Relaxed structures: Fm-3m NaF(100) on R-3m CuRhO2(10-14)

2 cells of NaF(100) on 1 of CuRhO2(10-14), with [011] along [1-210]; the film is strained by +4.3% and −4.4% in the plane and +0.2% along its normal. The learned potential PET-MAD placed the film on the substrate, for up to three pairs of terminations. DFT then relaxed up to 6 Å on each side of the interface, with the rest of the substrate held and the rest of the film rigid, and the same atoms of each slab alone.

The interface (10 Cu, 16 F, 16 Na, 20 O and 10 Rh atoms), relaxed in r2SCAN+rVV10:
72
Lattice="3.0719 0 0 0 6.7063 0 0 0 53.76" pbc="T T F"
O 3.069 3.309 6.875
Rh 1.532 3.411 7.967
Cu 1.534 1.103 8.56
O 1.535 6.052 8.993
O 3.069 3.777 9.303
Rh 3.071 5.554 10.173
Cu 3.068 2.244 10.309
O 3.071 0.627 11.2
O 1.536 5.114 11.495
Rh 1.536 0.21 12.46
Cu 1.536 3.563 12.46
O 1.536 2.011 13.427
O 0 6.521 13.751
Rh 0 1.617 14.717
Cu 0 4.97 14.717
O 0 3.418 15.684
O 1.536 1.222 16.008
Rh 1.536 3.024 16.975
Cu 1.536 6.377 16.975
O 1.536 4.825 17.942
O 0 2.629 18.266
Cu 0 1.078 19.233
Rh 0 4.431 19.233
O 0 6.233 20.2
O 1.536 4.036 20.524
Cu 1.536 2.485 21.491
Rh 1.536 5.838 21.491
O 1.536 0.933 22.458
O 0 5.444 22.782
Rh 0.001 0.55 23.743
Cu 0.003 3.901 23.78
O 0 2.331 24.738
O 1.536 0.137 25
Cu 1.498 5.164 25.724
Rh 1.525 1.912 26.061
O 1.481 3.698 26.833
O 0.004 1.554 27.323
Rh 3.004 4.492 27.835
Cu 0.716 0.121 28.161
O 1.464 5.282 28.794
F 0.381 0.547 30.696
Na 1.906 2.228 30.823
F 0.356 3.826 30.991
Na 1.935 5.506 30.955
Na 0.378 0.529 33.153
F 1.913 2.166 33.171
Na 0.377 3.85 33.204
F 1.913 5.569 33.189
F 0.376 0.518 35.464
Na 1.912 2.185 35.465
F 0.376 3.868 35.469
Na 1.912 5.553 35.468
Na 0.374 0.518 37.755
F 1.91 2.194 37.755
Na 0.374 3.871 37.755
F 1.91 5.547 37.755
F 0.374 0.518 40.032
Na 1.91 2.194 40.032
F 0.374 3.871 40.032
Na 1.91 5.547 40.032
Na 0.374 0.518 42.308
F 1.91 2.194 42.308
Na 0.374 3.871 42.308
F 1.91 5.547 42.308
F 0.382 0.52 44.594
Na 1.917 2.196 44.6
F 0.382 3.873 44.594
Na 1.917 5.55 44.6
Na 0.375 0.514 46.872
F 1.912 2.192 46.908
Na 0.375 3.868 46.872
F 1.912 5.545 46.908

The strained slab of Fm-3m NaF(100) alone (16 F and 16 Na atoms), relaxed in r2SCAN+rVV10:
32
Lattice="3.0719 0 0 0 6.7063 0 0 0 30.24" pbc="T T F"
F 0.376 0.524 7.117
Na 1.912 2.2 7.133
F 0.375 3.877 7.116
Na 1.912 5.554 7.133
Na 0.372 0.526 9.412
F 1.908 2.203 9.415
Na 0.372 3.878 9.409
F 1.909 5.555 9.414
F 0.372 0.529 11.702
Na 1.905 2.206 11.704
F 0.373 3.882 11.702
Na 1.91 5.559 11.702
Na 0.374 0.531 13.99
F 1.91 2.208 13.99
Na 0.374 3.884 13.99
F 1.91 5.561 13.99
F 0.374 0.531 16.266
Na 1.91 2.208 16.266
F 0.374 3.884 16.266
Na 1.91 5.561 16.266
Na 0.374 0.531 18.543
F 1.91 2.208 18.543
Na 0.374 3.884 18.543
F 1.91 5.561 18.543
F 0.382 0.534 20.829
Na 1.917 2.21 20.834
F 0.382 3.887 20.829
Na 1.917 5.563 20.834
Na 0.375 0.528 23.107
F 1.912 2.205 23.142
Na 0.375 3.881 23.107
F 1.912 5.559 23.142
